Relaxed point defects in Mg2Si (Pnma)

Each is one defect in a periodic cell, named by the atoms that it adds and removes. Nearby atoms may have rearranged, and its site needn't be the most stable one. Unless it was free, the lattice is the bulk crystal's, which may come from another functional.

One interstitial Be atom (BeMg48Si24), relaxed in r2SCAN with the lattice free:
73
Lattice="6.9927 0.1276 7.9908 0.0104 -0.3281 -15.9914 -0.0661 12.6394 0.2585" pbc="T T T"
Mg 0.225 0.782 -14.59
Mg 0.247 4.886 -14.589
Mg 0.244 9.344 -14.345
Si 1.723 2.951 -12.909
Si 1.735 7.187 -12.844
Si 1.64 11.373 -12.711
Mg 0.95 0.833 -11.475
Mg 0.97 5.063 -11.414
Mg 0.925 9.226 -11.281
Mg 3.247 2.87 -10.612
Mg 3.266 7.083 -10.526
Mg 3.099 11.426 -10.39
Si 1.749 0.951 -8.963
Si 1.748 5.186 -8.874
Si 1.666 9.407 -8.756
Mg 4.433 0.907 -8.436
Mg 4.415 5.07 -8.386
Mg 4.268 9.479 -8.251
Mg 2.479 3.018 -7.454
Mg 2.574 7.26 -7.354
Si 5.449 7.34 -7.189
Mg 2.384 11.499 -7.211
Si 5.194 3 -6.921
Si 5.09 11.477 -6.669
Mg 0.203 0.901 -6.618
Mg 0.197 5.116 -6.588
Mg 0.167 9.313 -6.431
Mg 3.715 0.907 -5.271
Mg 3.653 4.989 -5.197
Mg 3.596 9.476 -5.059
Si 1.708 3 -4.939
Si 1.753 7.267 -4.837
Si 1.624 11.491 -4.693
Mg 5.983 7.25 -4.503
Mg 6.012 3.019 -4.415
Mg 5.938 11.457 -4.181
Mg 1.02 5.07 -3.479
Mg 0.964 0.937 -3.447
Mg 0.951 9.317 -3.256
Si 5.272 5.116 -2.964
Si 5.257 0.896 -2.945
Si 5.2 9.268 -2.831
Mg 3.281 3.017 -2.602
Mg 3.354 7.158 -2.6
Mg 3.203 11.482 -2.415
Mg 6.767 3.105 -1.274
Mg 6.747 7.346 -1.174
Mg 6.699 11.573 -1.049
Si 1.757 1.107 -0.924
Si 1.869 5.209 -0.928
Si 1.738 9.617 -0.741
Mg 4.49 1.012 -0.434
Mg 4.511 5.214 -0.405
Mg 4.436 9.428 -0.296
Mg 2.558 3.143 0.589
Mg 2.439 7.374 0.591
Mg 2.495 11.657 0.794
Si 5.243 3.094 1.044
Si 5.169 7.299 1.124
Si 5.155 11.499 1.264
Mg 3.71 1.08 2.723
Mg 3.692 5.329 2.751
Mg 3.677 9.513 2.877
Mg 6.003 3.121 3.561
Mg 6.011 7.324 3.609
Mg 5.937 11.544 3.806
Si 5.247 1.004 5.04
Si 5.248 5.179 5.056
Si 5.258 9.369 5.265
Mg 6.752 6.837 6.572
Mg 6.77 3.281 6.765
Mg 6.696 11.907 7.049
Be 6.579 9.203 7.135
